Relaxed structures from a DFT study of an N vacancy in a stack of amorphous HfO2 between TiN(001) electrodes

They can include metastable forms and reference structures, such as a clean host or a free molecule. Learned potentials proposed many of the starting structures, and made any amorphous part.

A periodic cell (Hf53N64O106Ti65), relaxed in r2SCAN:
288
Lattice="10.79 0 0 0 10.79 0 -0.3902 -0.1193 27.2244" pbc="T T T"
Ti 2.409 0.71 0.045
N 4.476 1.152 0.048
Ti 5.696 5.713 0.029
N 7.775 6.148 0.042
N 1.153 6.935 0.032
Ti 3.244 7.337 0.046
N 0.325 0.308 0.075
Ti 6.53 1.669 0.079
N 8.629 1.984 0.067
Ti 10.703 2.311 0.096
Ti 8.16 4.069 0.074
Ti 1.624 4.921 0.053
Ti 9.855 6.545 0.084
Ti 7.322 8.124 0.065
Ti 0.757 9.032 0.103
Ti 4.87 9.873 0.077
Ti 9.078 10.76 0.12
N 2.402 0.731 2.128
Ti 4.498 1.144 2.123
N 6.551 1.576 2.143
Ti 8.62 1.984 2.1
N 10.696 2.385 2.138
Ti 1.986 2.796 2.091
N 4.056 3.224 2.084
Ti 6.133 3.627 2.111
N 8.205 4.053 2.134
Ti 10.29 4.461 2.098
N 1.57 4.869 2.107
Ti 3.632 5.306 2.082
N 5.713 5.708 2.091
Ti 7.779 6.119 2.134
N 9.862 6.544 2.138
Ti 1.161 6.931 2.143
N 3.231 7.367 2.11
Ti 5.309 7.795 2.13
N 7.374 8.207 2.118
Ti 9.445 8.626 2.079
Ti 2.814 9.44 2.053
N 4.887 9.866 2.137
Ti 6.949 10.312 2.085
Ti 0.31 0.334 2.179
N 0.739 9.034 2.154
N 9.036 10.708 2.158
N 4.464 1.147 4.249
Ti -0.015 2.409 4.224
N 1.989 2.807 4.221
Ti 4.05 3.233 4.211
N 6.127 3.634 4.216
Ti 8.191 4.127 4.223
N 10.28 4.466 4.222
Ti 1.57 4.884 4.209
N 3.636 5.299 4.221
Ti 5.698 5.701 4.216
N 7.793 6.133 4.235
N 1.16 6.96 4.228
Ti 3.225 7.384 4.226
N 5.302 7.782 4.215
Ti 7.38 8.211 4.239
N 9.459 8.612 4.246
Ti 0.746 9.049 4.242
N 2.82 9.443 4.238
Ti 4.899 9.852 4.242
N 6.971 10.281 4.236
N 0.325 0.321 4.266
Ti 2.404 0.712 4.265
Ti 6.47 1.538 4.252
Ti 9.879 6.545 4.251
Ti 9.052 10.613 4.266
N 6.557 1.556 6.34
N 4.052 3.217 6.333
Ti 6.155 3.612 6.309
N 8.215 4.028 6.322
Ti 10.29 4.444 6.324
N 5.724 5.705 6.303
Ti 1.141 6.948 6.309
N 3.233 7.371 6.314
Ti 5.323 7.806 6.301
N 7.397 8.199 6.345
Ti 0.304 0.337 6.357
N 2.389 0.751 6.369
Ti 4.481 1.168 6.396
Ti 8.622 1.971 6.421
N 10.686 2.388 6.376
Ti 1.943 2.805 6.351
N 1.564 4.879 6.367
Ti 3.662 5.276 6.375
Ti 7.8 6.093 6.355
N 9.875 6.534 6.356
Ti 9.479 8.628 6.396
N 0.736 9.042 6.353
Ti 2.8 9.461 6.419
N 4.895 9.869 6.351
Ti 6.971 10.28 6.374
N 9.035 10.69 6.385
Ti 3.239 7.345 8.286
Ti 2.333 0.785 8.422
Ti 6.554 1.538 8.4
Ti 4.053 3.291 8.397
N 6.127 3.626 8.366
Ti 8.205 3.988 8.386
N 10.29 4.464 8.425
Ti 5.719 5.73 8.357
Ti 9.96 6.505 8.423
N 1.171 6.971 8.415
N 5.314 7.789 8.402
Ti 7.385 8.222 8.396
Ti 0.73 9.004 8.401
Ti 4.941 9.802 8.393
N 4.443 1.174 8.549
N 8.586 1.955 8.518
Ti -0.114 2.446 8.515
N 1.965 2.826 8.457
Ti 1.525 4.875 8.494
N 3.641 5.333 8.528
N 7.812 6.107 8.478
N 2.835 9.418 8.542
Ti 9.032 10.689 8.463
N 0.323 0.332 8.553
N 9.499 8.597 8.562
N 6.964 10.237 8.562
O 8.191 4.034 10.445
O 5.739 5.748 10.415
O 10.392 2.287 10.511
O 7.637 8.133 10.477
O 0.757 9.225 10.522
O 2.441 0.578 10.625
O 6.536 1.292 10.579
O 4.077 3.343 10.588
O 1.678 5.18 10.577
Hf 7.698 5.964 10.619
O 9.838 6.478 10.589
O 4.8 10.046 10.64
Hf 4.447 1.414 10.706
Hf 3.774 5.34 10.717
Hf 2.841 9.254 10.662
O 9.006 10.636 10.694
O 3.427 7.383 11.133
Hf 0.306 0.578 11.207
Hf 8.323 2.208 11.233
Hf 9.722 8.488 11.156
Hf 6.779 9.87 11.26
Hf 0.548 5.576 12.17
O 5.712 8.462 12.533
O 8.337 8.998 12.638
O 7.233 3.029 12.74
O 7.647 6.115 12.679
O 1.284 1.367 12.798
O 4.165 1.636 12.774
O 9.587 1.553 12.807
O 4.222 5.407 12.806
O 10.505 7.404 12.765
O 2.634 9.271 12.826
O -0.108 9.916 12.798
O 6.971 0.252 12.948
O 10.008 4.317 12.97
O 1.884 3.995 13.063
Hf 3.976 7.484 13.268
O 1.875 6.597 13.526
Hf 2.789 0.431 13.744
Hf 3.792 3.595 13.697
Hf 7.191 7.769 13.809
Hf 8.962 10.648 13.803
Hf 7.786 4.471 13.863
Hf 0.389 2.851 13.962
Hf 0.831 8.459 14.125
O 5.471 7.168 14.682
O 4.428 10.284 14.725
Hf 6.099 0.722 14.775
O 2.449 2.189 14.839
O 7.375 9.396 15.014
O 5.007 2.347 15.139
O 6.253 4.696 15.083
O 8.046 1.174 15.164
O 2.939 7.891 15.175
O 1.747 10.146 15.173
O 9.932 9.571 15.31
O 8.956 3.863 15.378
O 0.583 4.62 15.439
O 8.172 6.54 15.362
O -0.088 1.536 15.495
O 3.442 4.521 15.485
Hf 2.043 5.979 15.609
O 0.288 7.156 15.783
Hf 9.747 5.509 16.407
Hf 6.206 6.197 16.387
Hf 3.761 9.404 16.45
Hf 3.541 2.607 16.609
Hf 0.407 10.621 16.649
O 6.203 -0.039 16.735
Hf 9.032 2.284 16.651
Hf 8.018 9.614 16.935
O 3.29 0.66 17.076
O 4.794 7.755 17.121
O 9.334 0.411 17.41
O 7.359 2.41 17.673
O 10.196 3.629 17.706
O 7.681 5.261 17.699
O 2.101 6.369 17.682
O 1.98 9.288 17.712
O 5.019 5.192 17.807
O 7.262 7.867 17.847
O 4.939 2.512 18.042
O 2.37 3.594 17.991
O 10.132 9.096 17.986
O 1.022 1.089 18.126
O 10.06 6.406 18.273
Hf 0.8 7.743 18.537
O 4.491 9.873 18.487
Hf 5.955 0.821 18.675
Hf 6.4 3.849 18.688
O 7.568 10.404 18.852
Hf 3.291 5.226 18.951
Hf 2.678 0.102 19.058
Hf 0.684 2.878 19.123
Hf 5.39 8.092 19.055
Hf 8.319 6.514 19.409
Hf 9.522 10.381 19.594
O 9.742 1.596 19.795
O 3.802 7.044 19.936
O 6.83 2.117 20.078
O 6.387 6.627 20.093
O 0.708 10.033 20.105
O 4.438 1.004 20.196
O 4.698 4.217 20.23
O 7.631 4.54 20.232
O 8.652 8.477 20.194
O 1.957 1.632 20.423
O 2.07 4.362 20.408
O 1.154 7.084 20.4
O 10.348 3.818 20.557
O 5.957 9.338 20.614
O 3.057 9.642 20.764
Hf 8.538 2.804 20.871
O 9.37 6.25 21.2
Hf 3.437 2.846 21.489
Hf 0.448 5.355 21.513
Hf 5.747 5.373 21.682
Hf 1.506 -0.021 21.837
Hf 2.788 7.638 21.773
Hf 7.657 9.065 21.846
Hf 4.718 10.44 21.814
O 9.065 10.619 21.791
O 3.294 0.959 22.558
O 6.655 7.239 22.649
O 4.977 3.501 22.697
O 4.167 6.169 22.666
O 8.416 2.368 22.781
O 1.717 6.237 22.837
O 4.273 8.668 22.784
O 1.71 9.114 22.924
O 0.541 1.21 23.05
O 2.218 3.547 22.95
O 7.092 4.778 23.008
O 6.441 10.381 22.959
O 10.076 4.8 23.119
Hf 8.549 6.198 23.069
O 8.995 8.206 23.107
Hf 9.436 0.99 23.595
Hf 2.955 5.235 24.313
Hf 5.174 7.556 24.307
Hf 5.937 3.594 24.6
Hf 1.722 2.387 24.666
O 5.128 5.554 24.988
O 3.086 7.259 24.989
Hf 2.325 9.279 24.973
O 8.566 10.522 24.96
O 6.113 1.617 25.076
O 10.353 2.301 25.061
O 3.613 3.307 25.097
Hf 9.839 4.314 25.109
O 9.258 6.391 25.055
O 6.943 8.284 25.122
Hf 9.21 8.477 25.122
O 4.548 9.545 25.128
Hf 6.397 10.451 25.071
O 2.126 0.507 25.167
O 7.857 3.897 25.245
O 1.192 4.558 25.153
O 0.339 8.94 25.218
N 1.611 2.64 27.068
N 5.726 3.559 27.076
N 2.433 9.295 27.134
Ti 3.676 3.09 27.207
N 9.903 4.335 27.213
N 3.241 5.185 27.166
N 4.918 7.655 27.196
N 9.04 8.516 27.22
N 6.567 10.211 27.185
